Relaxed structures: amorphous SiO2/HfO2 with an oxide layer of 50% Li and 50% Rb

Each slab has the added oxide between SiO2 below and HfO2 above. Learned potentials melted, quenched and relaxed it. DFT then relaxed only its middle, for up to 12 steps.

A slab (Hf24Li4O100Rb4Si24), relaxed in r2SCAN:
156
Lattice="10.5 0 0 0 10.5 0 0 0 29" pbc="T T F"
O 9.739 0.756 5.477
O 1.187 9.284 5.606
O 9.006 8.667 5.805
O 8.738 3.546 5.904
O 8.251 6.157 5.888
Si 10.173 9.781 6.063
O 3.973 8.956 6.206
O 6.047 0.08 6.322
O 2.245 6.961 6.263
Si 9.345 2.083 6.387
O 5.645 2.652 6.413
O 3.972 4.904 6.413
O 6.487 8.022 6.475
Si 2.411 8.58 6.478
Si 8.047 7.609 6.602
Si 8.325 4.835 6.825
O 3.032 2.526 6.931
Si 5.438 9.182 6.881
Si 4.377 3.445 7.045
Si 6.451 1.424 7.125
O 0.265 2.458 7.053
O 8.058 1.578 7.248
Si 2.793 5.747 7.192
Si 1.647 2.975 7.686
O 1.712 4.614 7.664
O 6.914 4.845 7.672
O 10.213 9.863 7.684
O 9.506 5.06 7.938
O 2.159 9.079 8.014
O 8.411 7.379 8.211
O 3.34 6.514 8.504
O 5.422 9.258 8.524
O 4.755 3.789 8.605
O 0.404 7.352 8.607
Si 0.667 8.96 8.628
O 5.941 1.275 8.658
Si 9.608 6.411 8.836
O 1.731 2.239 9.115
Si 6.05 4.673 9.053
Si 5.855 10.432 9.502
O 5.745 6.136 9.596
O 6.897 3.668 10.006
Si 4.191 6.438 9.961
O 7.364 10.222 10.078
O 10.416 4.043 10.201
O 0.43 9.377 10.168
O 10.121 1.432 10.348
Si 0.687 2.661 10.35
O 9.217 6.176 10.397
O 4.78 10.375 10.713
O 3.765 5.078 10.802
O 4.348 7.773 10.916
Si 0.027 0.095 11.144
Si 9.678 4.939 11.391
Si 7.079 3.242 11.549
Si 7.572 0.005 11.654
O 3.615 2.406 11.835
Si 4.886 9.118 11.756
O 7.244 1.62 11.924
O 1.211 2.808 11.902
O 1.41 0.34 11.989
Si 4.106 3.978 12.004
O 8.421 4.027 12.016
O 9.164 10.197 12.009
O 5.727 3.806 12.285
O 6.484 9.42 12.321
Si 2.269 1.703 12.546
O 0.056 5.432 12.593
O 3.895 9.277 13.004
Rb 0.611 8.023 13.142
O 3.351 4.666 13.244
Li 1.348 4.458 13.495
O 2.376 1.592 14.098
O 4.947 7.217 14.265
Si 4.074 8.563 14.511
Rb 10.149 1.925 14.913
Hf 3.521 5.768 14.898
Rb 7.507 7.521 14.915
O 2.664 7.815 14.941
Rb 6.12 1.864 15.032
O 1.756 4.889 15.439
Li 3.234 0.728 15.495
O 4.628 9.724 15.465
O 8.66 10.304 15.539
O 4.905 4.831 15.795
Li 1.882 7.962 16.634
O 3.822 1.164 17.157
O 6.686 0.695 17.408
O 10.235 3.38 17.374
Hf 1.508 4.656 17.436
O 7.054 5.903 17.411
O 6.76 8.638 17.383
Hf 8.409 9.938 17.37
O 6.965 3.386 17.512
O 10.265 8.869 17.505
O 3.347 3.756 17.678
Hf 5.307 4.623 17.737
O 2.504 6.382 17.66
O 3.195 8.986 17.666
Hf 4.983 10.049 17.687
O 10.356 5.938 17.762
Hf 8.629 4.768 18.05
Li 1.476 9.803 18.275
O 8.832 0.995 18.686
O 1.539 1.075 18.797
Hf 3.374 2.097 18.883
O 4.995 6.228 18.907
Hf 6.832 1.966 18.988
Hf 6.796 7.351 18.958
Hf 3.366 7.561 19.028
Hf 10.131 7.566 19.011
Hf 10.429 2.183 19.057
O 5.032 0.874 19.319
O 5.188 3.394 19.433
O 1.447 3.641 19.447
O 8.499 6.201 19.431
O 5.113 8.706 19.443
O 8.46 8.725 19.441
O 8.565 3.423 19.543
O 1.485 8.35 19.552
O 3.3 2.262 21.144
O 6.788 2.26 21.148
O 10.275 2.262 21.142
O 3.31 7.514 21.137
O 6.8 7.511 21.142
O 10.29 7.512 21.14
O 3.298 4.789 21.341
O 6.794 4.79 21.346
O 10.292 4.787 21.34
O 3.295 10.041 21.331
O 6.794 10.041 21.34
O 10.291 10.04 21.333
Hf 1.542 3.681 21.625
Hf 5.045 3.676 21.633
Hf 8.54 3.675 21.631
Hf 1.544 8.931 21.617
Hf 5.046 8.927 21.621
Hf 8.541 8.926 21.623
Hf 3.292 1.012 22.726
Hf 6.79 1.013 22.733
Hf 10.287 1.013 22.725
Hf 3.3 6.267 22.725
Hf 6.798 6.267 22.732
Hf 10.296 6.265 22.726
O 1.534 2.312 23.092
O 5.039 2.309 23.11
O 8.533 2.31 23.108
O 1.546 5.125 23.149
O 1.551 7.565 23.089
O 5.051 7.563 23.1
O 8.546 7.562 23.103
O 1.541 10.372 23.143
O 5.037 10.367 23.148
O 5.045 5.121 23.157
O 8.549 5.119 23.154
O 8.542 10.367 23.151

A slab (Hf24Li4O100Rb4Si24), relaxed in r2SCAN:
156
Lattice="10.5 0 0 0 10.5 0 0 0 28" pbc="T T F"
O 8.508 2.124 5.14
O 0.157 7.94 5.108
O 2.84 7.321 5.19
O 8 7.351 5.151
O 0.565 1.267 5.295
O 2.162 9.77 5.304
O 5.884 2.443 5.38
O 5.411 6.386 5.355
O 3.276 1.653 5.511
O 7.429 4.682 5.508
O 9.048 9.944 5.506
Si 1.643 8.293 5.687
Si 9.534 1 5.773
Si 7.337 3.072 5.814
Si 6.974 6.236 5.827
Si 9.2 8.319 5.757
Si 1.981 0.748 5.92
Si 3.934 6.487 6.05
Si 4.66 1.943 6.33
O 3.195 5.057 6.275
O 4.979 0.571 7.145
O 1.437 8.235 7.284
O 9.583 1.3 7.377
O 7.467 2.858 7.422
O 4.41 3.12 7.419
O 7.012 6.582 7.428
O 9.196 7.953 7.36
O 4.149 7.168 7.491
O 1.915 0.639 7.565
Si 3.121 4.091 7.563
O 1.792 3.168 7.695
O 7.395 0.229 7.992
Si 8.22 1.629 8.18
Si 5.835 0.018 8.398
Si 8.152 7.243 8.388
O 5.681 8.938 8.513
Si 1.863 1.843 8.657
Si 4.359 8.105 8.761
Si 1.609 8.616 8.847
O 3.222 4.872 9.001
O 9.032 5.98 9.001
O 3.172 9.153 9.012
O 1.767 7.082 9.485
O 0.553 9.541 9.494
O 0.553 2.149 9.608
O 7.721 8.087 9.68
O 5.728 0.759 9.825
O 8.561 1.534 9.762
O 2.993 1.726 9.784
Li 9.333 9.7 9.794
Si 2.988 6.16 9.945
O 4.394 7.03 9.997
Si 9.756 2.342 10.523
O 9.046 3.801 10.544
Si 9.273 5.385 10.475
O 0.235 5.561 11.096
Si 7.896 7.76 11.307
Si 5.541 0.922 11.449
Si 3.28 1.568 11.371
O 8.185 6.127 11.448
O 2.757 5.836 11.525
O 9.335 8.555 11.458
O 4.693 2.401 11.623
O 4.046 0.141 11.686
O 10 1.856 12.042
Rb 5.528 4.988 12.233
Si 1.277 5.978 12.247
O 6.723 8.194 12.229
O 2.087 1.839 12.416
O 6.687 0.657 12.457
O 0.785 10.094 12.604
O 0.933 7.5 12.724
Si 10.346 8.754 12.756
Rb 4.027 8.261 12.867
Si 0.673 1.182 12.991
Li 7.549 9.65 13.145
O 1.343 4.94 13.448
O 9.343 8.937 13.963
Rb 9.122 4.647 14.313
O 0.401 1.42 14.548
O 4.037 4.223 14.721
Rb 3.855 1.452 15.084
Li 9.755 10.242 15.117
Hf 2.253 5.123 15.248
O 3.667 6.76 15.191
O 6.795 6.025 15.322
O 0.626 6.238 15.679
Hf 5.298 4.959 16.036
O 1.695 3.513 16.486
O 9.191 0.634 16.595
O 5.952 3.165 16.61
O 9.311 3.284 16.721
O 5.533 8.701 16.662
Li 7.916 1.999 16.763
O 8.958 8.493 16.808
O 1.971 0.569 16.852
Hf 0.353 1.804 16.87
Hf 7.198 7.307 16.884
Hf 3.817 7.461 17.031
O 1.908 8.234 17.065
O 3.16 5.516 17.269
Hf 0.028 7.164 17.271
O 8.62 6.047 17.557
O 5.537 6.299 17.589
O 4.534 0.814 17.968
O 7.123 0.668 18.305
Hf 8.95 9.994 18.284
Hf 5.627 2.413 18.397
Hf 2.072 4.253 18.396
Hf 9.184 4.314 18.378
O 0.499 5.605 18.449
Hf 1.852 9.826 18.36
Hf 5.619 9.753 18.423
O 0.182 0.547 18.591
O 0.396 3.087 18.823
O 7.306 8.519 18.805
O 3.799 8.698 18.822
O 3.832 3.259 18.893
O 7.446 3.296 18.914
O 0.193 8.566 18.874
O 2.084 4.504 20.539
O 5.582 4.511 20.537
O 9.083 4.505 20.534
O 2.085 9.752 20.538
O 5.583 9.76 20.535
O 9.08 9.756 20.535
O 2.082 1.975 20.731
O 5.582 1.983 20.729
O 9.083 1.978 20.731
O 2.082 7.225 20.732
O 5.582 7.233 20.736
O 9.083 7.228 20.726
Hf 0.334 3.092 21.02
Hf 3.832 3.096 21.02
Hf 7.333 3.096 21.018
Hf 0.333 8.341 21.018
Hf 3.831 8.345 21.022
Hf 7.333 8.347 21.018
Hf 2.082 0.506 22.122
Hf 5.582 0.51 22.119
Hf 9.081 0.507 22.12
Hf 2.082 5.756 22.124
Hf 5.582 5.759 22.123
Hf 9.082 5.758 22.118
O 0.332 1.653 22.55
O 3.832 1.655 22.546
O 7.331 1.657 22.544
O 0.332 4.462 22.492
O 3.833 4.463 22.495
O 7.333 4.464 22.492
O 0.329 6.904 22.547
O 7.335 6.907 22.546
O 0.331 9.712 22.489
O 3.834 9.713 22.496
O 7.333 9.714 22.494
O 3.83 6.905 22.55

A slab (Hf24Li4O100Rb4Si24), relaxed in r2SCAN:
156
Lattice="10.5 0 0 0 10.5 0 0 0 29" pbc="T T F"
O 2.934 7.616 5.348
O 2.021 5.082 5.502
O 2.283 10.496 5.716
O 10.009 3.853 5.867
O 4.697 5.555 5.906
Si 3.159 6.142 6.032
O 1.854 2.555 6.122
O 7.084 4.106 6.123
Si 2.674 8.983 6.23
Si 1.091 3.98 6.3
O 6.705 0.15 6.481
Si 2.622 1.268 6.7
O 4.266 1.364 6.688
Si 8.585 3.684 6.713
O 9.384 10.019 6.677
Si 6.032 5.204 6.796
O 4.204 9.258 6.808
O 6.965 6.523 7.05
Si 5.177 0.056 7.087
O 8.49 2.088 7.057
O 1.292 8.655 7.062
Si 8.154 0.487 7.208
O 9.471 7.399 7.28
Si 10.236 8.835 7.473
Li 5.466 2.716 7.559
O 2.877 6.383 7.619
O 1.141 4.42 7.866
O 8.774 4.814 7.894
Si 8.352 6.4 7.912
O 2.164 1.002 8.26
O 5.543 4.683 8.27
O 5.476 10.496 8.65
Si 2.068 5.465 8.683
O 8.065 0.122 8.786
O 10.206 9.215 9.053
O 5.022 2.535 9.357
O 7.95 6.757 9.412
O 3.274 4.683 9.486
Si 4.791 4.154 9.653
O 1.114 6.273 9.67
Si 2.293 1.046 9.918
Si 9.02 9.969 9.907
Si 5.274 0.963 9.995
O 1.905 2.556 10.319
O 3.755 0.588 10.424
O 1.38 0.06 10.802
O 9.456 0.71 10.848
O 8.307 8.891 10.833
Si 8.215 7.281 10.925
O 6.413 0.806 11.021
O 5.522 4.643 10.966
Li 7.9 1.852 11.226
Si 0.666 6.118 11.267
O 9.606 6.65 11.429
O 0.605 4.503 11.548
Si 1.449 3.156 11.777
Si 0.226 0.48 11.924
O 6.946 7.05 11.883
O 7.736 3.432 12.017
O 1.563 6.955 12.226
Si 6.3 3.981 12.308
O 0.528 1.998 12.464
Rb 3.426 8.912 12.53
O 2.732 3.478 12.674
O 5.258 2.824 12.782
Li 0.227 8.05 13.004
O 10.44 9.861 12.957
O 6.384 5.143 13.486
Si 6.673 6.741 13.48
Si 3.898 2.84 13.682
O 3.412 1.28 13.909
Rb 7.228 10.312 14.084
O 8.041 7.263 14.196
O 5.487 7.565 14.17
Rb 1.897 5.314 14.791
O 0.062 7.412 14.764
Rb 8.581 3.654 14.854
O 4.027 3.616 15.01
Si 3.126 0.565 15.348
O 2.704 8.005 15.303
O 1.64 0.008 15.412
Si 9.088 7.321 15.453
O 4.334 9.987 15.543
Hf 4.532 7.829 16.018
Hf 1.032 8.694 16.035
O 6.8 1.552 16.337
O 9.172 8.703 16.333
Li 5.118 4.254 16.366
O 4.071 5.903 16.354
O 8.827 6.063 16.375
O 3.501 1.488 16.68
O 6.296 9.256 16.898
Hf 5.348 0.505 17.236
O 6.865 4.184 17.273
O 1.265 7.466 17.554
O 1.777 4.055 17.876
O 8.748 0.628 17.956
Hf 7.647 2.425 17.998
O 9.323 3.848 18.031
O 4.195 7.642 18.047
O 1.069 0.624 18.105
Hf 8.021 9.216 18.096
Hf 7.968 5.551 18.204
Hf 3.285 5.8 18.231
Hf 2.325 2.107 18.273
O 7.11 7.368 18.427
O 6.03 1.655 18.837
O 4.449 4.405 18.808
O 4.585 10.112 18.937
O 9.757 9.148 19.238
Hf 0.284 4.346 19.325
Hf 0.631 7.729 19.449
O 9.595 6.047 19.536
Hf 10.119 0.726 19.56
Hf 5.363 8.27 19.564
O 1.744 5.863 19.683
O 3.492 1.981 19.841
O 0.919 2.446 19.841
O 6.956 9.669 19.819
O 8.665 2.24 19.9
O 2.167 8.879 19.885
O 7.026 5.053 20.006
Hf 5.114 0.76 20.628
O 4.227 6.449 20.574
Hf 5.16 4.465 20.7
O 6.599 7.55 21.138
O 5.917 2.701 21.236
O 1.056 0.395 21.331
O 4.583 9.086 21.332
O 9.067 0.37 21.454
O 0.691 4.25 21.456
O 0.91 7.51 21.471
Hf 2.267 2.258 21.593
Hf 7.873 2.116 21.745
O 3.315 4.077 21.745
Hf 7.906 5.938 21.71
O 8.953 7.729 21.708
Hf 2.21 5.871 21.77
Hf 2.498 9.295 21.779
O 8.562 4.034 21.95
O 3.494 0.719 22.017
O 6.566 0.531 22.113
Hf 7.569 9.238 22.116
O 5.997 5.451 22.49
Hf 5.124 7.315 22.569
O 3.128 7.462 22.831
Hf 10.374 0.468 23.043
Hf 10.198 4.083 23.15
Hf 10.313 7.621 23.169
O 1.086 2.3 23.256
O 9.082 2.118 23.437
O 1.167 9.346 23.409
O 1.079 5.726 23.479
O 9.103 5.909 23.49
O 6.399 8.441 23.521
O 9.14 9.379 23.594

A slab (Hf24Li4O100Rb4Si24), relaxed in r2SCAN:
156
Lattice="10.5 0 0 0 10.5 0 0 0 29" pbc="T T F"
O 0.076 7.246 5.378
O 2.615 6.814 5.554
O 7.717 6.801 5.908
O 5.443 2.107 6.045
O 3.907 4.44 5.959
O 1.752 9.341 6.02
O 6.523 4.466 6.096
Si 1.427 7.761 6.13
O 3.986 0.092 6.205
O 5.176 6.732 6.197
Si 9.23 7.217 6.308
Si 3.738 6.014 6.387
O 6.92 10.473 6.391
Si 5.208 3.607 6.522
O 9.103 8.836 6.493
Si 5.449 0.635 6.724
Si 6.545 5.991 6.664
Si 2.524 10.424 6.952
O 1.488 1.186 7.178
Si 8.323 10.082 7.161
O 9.348 0.839 7.363
O 10.342 3.313 7.392
O 9.539 5.99 7.352
O 1.266 7.563 7.747
Si 0.108 1.765 7.872
O 3.376 6.123 7.972
O 5.057 3.62 8.138
Si 10.142 4.735 8.172
O 5.37 0.556 8.344
O 6.45 5.825 8.314
O 2.964 9.984 8.471
O 7.96 9.428 8.588
Si 2.001 6.512 8.743
O 1.083 5.178 8.783
Si 5.653 4.68 9.202
Si 4.172 0.146 9.35
O 9.158 4.504 9.444
O 0.223 1.745 9.489
Li 5.558 7.672 9.836
O 3.661 1.468 10.095
O 6.591 3.798 10.169
O 4.521 5.269 10.233
O 2.314 7.174 10.178
Si 8.046 9.091 10.16
O 4.726 9.548 10.424
O 7.147 7.861 10.509
O 9.635 8.825 10.61
O 7.588 0.025 10.853
Si 9.519 4.744 11.016
Si 0.27 2.107 11.08
O 0.248 3.718 11.319
O 9.894 6.266 11.259
Si 3.2 1.695 11.636
O 1.609 1.476 11.728
Si 6.848 3.753 11.77
Si 4.144 4.751 11.765
Si 2.41 7.298 11.807
Si 9.892 7.778 11.83
O 9.489 1.526 11.856
O 3.523 3.258 11.935
O 8.284 4.424 12.015
Si 7.998 0.959 12.088
Si 4.606 9.547 12.087
O 6.941 2.208 12.258
O 3.081 5.862 12.309
O 3.467 8.414 12.317
O 0.966 7.793 12.383
O 4.03 0.547 12.479
O 5.614 4.57 12.485
O 5.957 9.108 12.835
O 8.733 8.121 12.922
O 7.953 0.097 13.453
Si 7.475 9.019 13.555
O 7.309 8.496 15.033
Rb 4.678 3.06 15.163
O 1.769 1.899 15.357
Rb 8.793 2.823 15.574
Li 0.804 0.379 15.72
Rb 2.221 7.314 15.953
O 10.009 9.602 16.121
O 6.642 4.442 16.329
O 10.017 6.488 16.262
Hf 8.83 8.076 16.349
O 2.935 4.429 16.71
Rb 6.18 0.015 17.095
Hf 1.887 2.711 17.079
O 0.14 3.696 17.361
O 3.826 1.475 17.808
O 8.526 1.248 17.876
O 8.075 6.617 17.918
O 1.103 1.002 17.984
Hf 6.479 5.223 18.027
Hf 9.962 5.413 17.978
O 4.177 9.07 17.953
O 8.31 9.07 17.98
O 4.783 6.461 18.077
O 1.177 8.977 18.135
O 1.32 6.158 18.326
Hf 9.944 10.302 18.403
Hf 3.231 5.116 18.561
Hf 2.747 10.251 18.587
O 5.07 4.025 18.921
O 8.204 4.06 18.855
O 2.551 3.387 19.259
Hf 8.154 2.169 19.545
Hf 4.381 2.288 19.613
Hf 4.625 7.891 19.604
Hf 1.153 7.686 19.733
Hf 8.011 7.879 19.694
O 6.328 8.88 19.809
O 6.305 1.502 19.935
O 9.89 8.852 19.92
Li 1.238 2.112 19.983
O 9.786 6.216 20.024
O 9.807 1.123 20.109
O 6.633 6.254 20.136
O 2.828 8.859 20.092
O 2.942 0.964 20.217
O 2.997 6.366 20.181
Li 8.189 5.174 20.251
O 1.142 2.314 21.825
O 4.632 2.314 21.825
O 8.138 2.31 21.822
O 1.145 7.562 21.806
O 4.628 7.562 21.807
O 8.138 7.556 21.804
O 1.14 5.032 22.018
O 4.64 5.033 22.018
O 8.139 5.027 22.008
O 1.143 10.286 22.008
O 4.638 10.287 22.008
O 8.14 10.282 22.001
Hf 2.89 0.905 22.305
Hf 6.39 0.9 22.3
Hf 9.891 0.899 22.301
Hf 2.889 6.15 22.296
Hf 6.391 6.144 22.292
Hf 9.89 6.143 22.291
Hf 1.14 3.563 23.412
Hf 4.64 3.563 23.411
Hf 8.14 3.561 23.408
Hf 1.142 8.81 23.392
Hf 4.638 8.811 23.393
Hf 8.14 8.808 23.387
O 2.889 2.267 23.787
O 6.39 2.264 23.778
O 9.89 2.263 23.78
O 2.89 4.712 23.831
O 6.393 4.709 23.83
O 9.886 4.708 23.829
O 2.888 7.517 23.771
O 6.388 7.515 23.758
O 9.891 7.513 23.759
O 2.89 9.96 23.824
O 6.392 9.956 23.819
O 9.889 9.953 23.817

A slab (Hf24Li4O100Rb4Si24), relaxed in r2SCAN:
156
Lattice="10.5 0 0 0 10.5 0 0 0 29" pbc="T T F"
O 3.287 2.171 5.519
O 3.533 9.895 5.464
O 1.272 0.677 5.552
O 3.229 7.18 5.813
O 9.991 2.781 5.906
O 2.45 4.68 6.03
Si 2.821 0.724 6.066
O 5.011 3.895 6.207
O 9.232 0.253 6.255
Si 0.002 1.269 6.313
O 7.404 2.807 6.363
Si 3.462 3.5 6.426
Si 3.416 8.642 6.494
Si 2.376 6.126 6.724
Si 8.826 3.444 6.834
O 8.62 5.064 6.933
O 0.836 6.633 6.886
Si 6.089 3.212 7.21
O 1.993 8.897 7.29
O 4.726 8.61 7.427
O 7.237 9.408 7.381
O 6.768 6.92 7.627
Si 8.752 9.887 7.555
O 3.221 0.674 7.673
O 9.786 8.64 7.727
Si 0.744 7.982 7.816
O 0.48 1.343 7.873
O 5.498 1.942 8.033
O 3.233 3.182 8.025
Si 7.53 5.58 8.049
Si 6.188 8.374 8.045
O 3.021 6.167 8.239
O 6.457 4.384 8.262
O 9.069 2.975 8.376
Si 3.953 1.817 8.575
O 8.807 0.345 8.874
Si 9.789 1.639 8.933
O 1.106 7.583 9.375
O 8.274 5.725 9.503
Si 2.575 6.834 9.662
O 6.048 8.575 9.658
O 3.985 1.606 10.115
O 3.584 7.941 10.194
O 10.261 1.716 10.432
O 1.919 3.076 10.692
O 2.32 5.741 10.819
Li 0.143 8.351 10.843
O 10.347 4.856 10.894
Si 4.95 8.55 10.903
O 7.993 3.505 11.027
Si 8.674 5.014 10.964
Si 1.352 4.508 11.276
O 4.622 10.065 11.432
Si 4.645 1.162 11.512
O 6.117 1.74 11.726
O 10.171 9.783 11.685
Si 10.097 0.845 11.795
Si 2.059 2.471 12.235
O 8.27 5.873 12.213
O 5.378 7.751 12.181
Si 7.51 2.508 12.251
O 8.671 1.337 12.446
Rb 5.375 5.128 12.37
O 3.543 1.846 12.556
O 0.892 1.44 12.669
O 1.759 4.008 12.826
Rb 8.023 8.447 12.909
O 7.188 3.268 13.579
Li 4.754 8.129 13.925
Li 8.204 4.752 14.225
O 4.4 9.981 14.941
O 9.761 4.353 15.149
O 4.653 6.615 15.123
Rb 9.59 1.682 15.192
Rb 4.87 2.921 15.152
O 6.748 8.113 15.415
O 6.965 5.337 15.779
Li 2.899 6.69 15.826
Si 6.05 6.68 15.908
O 6.795 0.983 16.015
O 2.264 8.76 16.038
Si 3.179 10.091 15.996
O 2.443 1.003 16.229
Hf 6.015 9.772 16.277
O 1.333 5.661 16.428
Si 10.41 4.845 16.468
O 0.531 3.582 17.535
O 9.335 5.706 17.478
O 4.084 9.858 17.45
O 9.027 0.407 17.62
O 5.955 3.209 17.646
O 6.058 6.744 17.572
O 8.455 3.197 17.807
Hf 7.21 4.827 17.807
O 3.133 3.399 17.947
O 3.386 6.702 17.852
Hf 7.286 1.493 18.026
Hf 2.245 8.455 18.092
O 6.547 10.027 18.143
Hf 1.969 1.687 18.152
Hf 2.007 5.149 18.343
O 1.195 10.14 18.414
O 0.938 7.175 18.676
Hf 4.688 3.24 19.314
Hf 9.77 3.345 19.35
Hf 9.839 10.425 19.282
O 5.861 4.971 19.414
Hf 9.69 6.64 19.382
Hf 4.838 6.736 19.36
O 5.804 1.508 19.527
O 0.511 1.773 19.485
Hf 4.973 10.069 19.474
O 3.278 1.428 19.642
O 0.524 4.947 19.713
O 9.034 8.525 19.674
O 8.409 5.034 19.782
O 3.315 8.62 19.779
O 8.5 1.526 19.857
O 3.369 5.059 19.876
O 5.835 8.354 19.869
O 4.441 3.261 21.476
O 9.693 3.256 21.492
O 4.442 6.763 21.472
O 9.693 6.758 21.492
O 4.44 10.264 21.475
O 9.692 10.254 21.489
O 1.916 3.261 21.674
O 7.167 3.264 21.68
O 1.913 6.761 21.669
O 7.169 6.766 21.681
O 1.913 10.258 21.671
O 7.165 10.268 21.682
Hf 3.033 1.511 21.956
Hf 8.284 1.514 21.976
Hf 3.032 5.013 21.956
Hf 8.284 5.014 21.976
Hf 3.031 8.511 21.954
Hf 8.283 8.517 21.975
Hf 0.453 3.258 23.071
Hf 5.694 3.265 23.063
Hf 0.451 6.759 23.071
Hf 5.694 6.766 23.061
Hf 0.451 10.257 23.069
Hf 5.692 10.266 23.064
O 4.402 1.518 23.432
O 9.661 1.508 23.445
O 4.401 5.018 23.43
O 9.656 5.006 23.449
O 4.401 8.515 23.428
O 9.656 8.514 23.448
O 1.603 1.508 23.488
O 6.844 1.517 23.498
O 1.599 5.012 23.488
O 6.841 5.016 23.493
O 1.6 8.506 23.488
O 6.841 8.517 23.494

A slab (Hf24Li4O100Rb4Si24), relaxed in r2SCAN:
156
Lattice="10.5 0 0 0 10.5 0 0 0 28" pbc="T T F"
O 6.418 1.572 5.089
O 6.151 4.342 5.115
O 4.098 6.416 5.09
O 1.29 6.825 5.134
O 9.166 7.465 5.234
O 8.534 3.008 5.262
O 7.341 9.453 5.396
O 0.769 2.7 5.661
Si 6.956 3.012 5.658
O 10.021 4.987 5.724
Si 5.498 5.743 5.722
O 6.619 6.899 5.666
O 4.811 10.078 5.654
Si 6.309 0.128 5.848
Si 2.75 7.057 5.829
Si 10.364 6.546 5.864
Si 7.791 7.989 5.949
O 2.642 0.963 6.119
Si 9.867 3.431 6.069
O 2.774 8.665 6.06
Si 3.431 10.082 6.483
Si 2.055 2.389 6.617
O 3.116 3.634 6.637
O 5.06 5.32 7.229
O 2.64 6.227 7.223
O 6.863 2.955 7.291
O 6.517 0.387 7.433
O 10.346 6.828 7.475
O 9.66 3.035 7.644
Si 3.524 4.917 7.582
O 8.091 8.083 7.556
O 3.594 10.123 8.089
O 1.585 2.335 8.175
Si 6.589 1.735 8.319
Si 9.029 7.041 8.396
O 8.13 5.674 8.569
O 5.087 2.076 8.921
Si 0.162 2.722 8.898
O 3.622 4.408 9.121
O 1.838 8.386 9.291
Si 3.3 9.12 9.322
O 4.69 8.223 9.361
O 7.578 1.688 9.576
O 10.104 1.451 9.722
Si 4.798 3.446 9.736
O 6.239 4.172 9.787
O 9.828 7.215 9.79
Si 7.276 5.377 9.928
O 0.141 3.958 10.015
O 7.353 8.942 10.135
Si 5.962 8.139 10.395
Si 0.584 8.158 10.367
O 6.355 6.583 10.494
O 10.105 9.458 10.55
Si 8.769 1.523 10.666
O 3.263 9.975 10.687
O 8.373 5.102 11.076
O 4.296 3.147 11.243
Si 8.605 9.241 11.219
Si 9.69 4.199 11.369
O 8.364 0.313 11.648
O 9.061 2.739 11.7
O 1.103 7.618 11.767
O 5.316 8.636 11.813
Si 4.201 9.823 11.983
O 4.999 0.703 12.113
O 8.557 8.257 12.447
Si 4.757 2.252 12.521
O 10.442 4.917 12.611
Li 9.982 7.077 12.659
Rb 2.722 5.124 12.855
O 6.125 2.721 13.247
O 3.294 9.434 13.246
Li 1.599 8.42 13.373
Rb 6.8 5.99 13.601
O 3.677 2.43 13.716
Si 10.262 5.088 14.379
Rb 7.702 9.939 14.482
O 10.45 6.768 14.568
O 8.803 4.578 14.689
O 1.019 4.377 15.046
Hf 5.32 2.5 15.1
Rb 1.185 1.631 15.192
Hf 3.778 9.252 15.203
O 4.759 0.458 15.438
O 5.145 7.88 15.4
O 1.875 8.674 15.447
O 5.681 4.359 15.633
Li 8.369 3.126 15.713
O 6.857 1.702 16.091
Hf 0.36 7.656 16.43
O 9.722 2.547 16.897
Li 0.398 4.157 16.929
O 9.611 9.091 16.853
O 4.543 2.514 17.248
O 10.044 5.995 17.224
O 4.156 5.97 17.259
O 4.102 9.401 17.278
Hf 5.396 7.672 17.405
Hf 5.746 0.574 17.471
Hf 5.657 4.474 17.575
O 6.756 9.191 17.584
O 6.791 6.3 17.834
O 7.441 3.907 18.216
O 1.804 7.681 18.153
O 2.066 0.749 18.264
O 2.019 4.11 18.26
O 7.368 0.886 18.566
Hf 8.841 2.385 18.559
Hf 8.67 5.764 18.617
Hf 8.604 9.56 18.575
Hf 3.09 2.43 18.696
Hf 2.852 5.883 18.721
Hf 2.812 9.474 18.768
O 9.787 0.579 19.189
O 4.463 0.661 19.172
O 4.392 4.239 19.219
O 4.287 7.704 19.192
O 9.263 7.692 19.196
O 9.751 4.165 19.252
O 3.191 2.424 20.812
O 8.441 2.423 20.815
O 3.191 5.926 20.812
O 8.441 5.924 20.814
O 3.192 9.423 20.812
O 8.441 9.422 20.814
O 0.469 2.421 21.014
O 5.72 2.423 21.01
O 0.469 5.92 21.012
O 5.72 5.922 21.009
O 0.47 9.421 21.011
O 5.719 9.423 21.008
Hf 4.609 0.674 21.296
Hf 9.858 0.669 21.299
Hf 4.608 4.173 21.295
Hf 9.857 4.17 21.3
Hf 4.607 7.672 21.294
Hf 9.857 7.67 21.299
Hf 1.944 2.42 22.399
Hf 7.194 2.421 22.4
Hf 1.945 5.92 22.399
Hf 7.194 5.922 22.399
Hf 1.946 9.419 22.398
Hf 7.193 9.422 22.398
O 0.799 0.669 22.825
O 3.241 0.672 22.768
O 6.048 0.673 22.821
O 8.49 0.671 22.772
O 0.799 4.17 22.827
O 3.24 4.172 22.767
O 6.049 4.173 22.823
O 8.489 4.173 22.773
O 0.801 7.67 22.824
O 3.241 7.673 22.77
O 6.049 7.673 22.821
O 8.49 7.673 22.774
